Relaxed structures: InAs0.875Sb0.125/In0.1875Al0.8125As0.4375Sb0.5625 on In0.75Al0.25As(001)

Each layer is strained to the substrate's lattice, and an alloy is one quasirandom cell.

A superlattice of the two layers (Al20As32In28Sb16), relaxed in r2SCAN:
96
Lattice="8.4584 0 0 0 8.4584 0 0 0 37.0708" pbc="T T T"
In 0.115 4.225 0.643
In 4.092 4.144 0.701
In 0.008 0.021 0.779
In 4.222 0.067 0.876
Sb 6.347 4.225 2.295
As 2.09 0.015 2.392
As 6.368 0.018 2.38
As 2.088 4.216 2.37
In 2.111 6.342 3.933
In 2.101 2.119 3.953
In 6.352 2.06 4.01
In 6.341 6.412 3.995
As 0.013 2.108 5.529
As 4.213 2.108 5.534
As 0.012 6.352 5.533
As 4.211 6.354 5.533
In 0.008 0.014 7.087
In 4.219 0.002 7.11
In 0 4.216 7.075
In 4.229 4.23 7.097
As 6.36 4.205 8.649
As 2.099 0.024 8.653
As 6.358 0.021 8.652
As 2.099 4.206 8.652
In 6.436 6.339 10.17
In 2.033 6.351 10.16
In 2.111 2.106 10.253
In 6.349 2.115 10.262
As 0.008 2.099 11.833
As 4.222 2.098 11.823
Sb 4.229 6.341 11.82
As 0.013 6.364 11.826
In 0 0.003 13.439
In 0.06 4.233 13.364
In 4.238 0.075 13.49
In 4.159 4.133 13.461
As 2.117 0.009 15.011
As 6.349 0.014 15.038
As 2.085 4.217 15.04
Sb 6.366 4.219 15.12
In 2.125 2.101 16.59
In 2.131 6.355 16.581
In 6.325 6.473 16.734
In 6.333 1.988 16.75
As 0.058 1.974 18.188
As 0.053 6.468 18.202
As 4.171 2.094 18.277
As 4.173 6.369 18.277
Al 0.137 0.011 19.648
Al 4.094 0.003 19.644
In 0.01 4.204 19.576
Al 4.207 4.231 19.591
Sb 6.342 0.022 21.061
As 2.119 0.018 21.151
Sb 6.267 4.2 21.248
Sb 2.183 4.215 21.281
Al 2.057 6.496 22.641
Al 2.132 1.964 22.711
Al 6.425 6.413 22.668
Al 6.323 2.031 22.77
As 0.006 6.506 24.038
As 0.009 1.959 24.054
As 4.219 2.018 24.149
Sb 4.245 6.389 24.17
In 8.448 4.238 25.411
Al 4.249 4.088 25.514
Al 8.449 0 25.587
Al 4.249 0.089 25.707
As 6.373 0.043 27.049
As 2.096 8.421 26.96
Sb 2.176 4.281 27.084
Sb 6.297 4.186 27.178
Al 2.142 6.502 28.495
Al 6.317 6.505 28.523
Al 6.432 1.949 28.644
In 2.049 1.992 28.635
Sb 0.013 6.482 30.05
As 8.375 1.945 30.138
Sb 4.213 6.437 30.156
Sb 4.314 2.054 30.254
In 8.43 4.137 31.562
Al 0.063 0.086 31.724
Al 4.237 4.267 31.694
Al 4.13 8.451 31.88
As 2.049 0.05 33.233
Sb 6.378 0.018 33.3
Sb 2.143 4.212 33.288
Sb 6.297 4.218 33.337
Al 1.993 6.486 34.672
Al 2.11 2 34.788
Al 6.326 2.099 34.924
Al 6.474 6.361 34.85
As 4.176 2.042 36.201
As 0.032 2.079 36.181
As 0.062 6.394 36.207
Sb 4.18 6.4 36.173
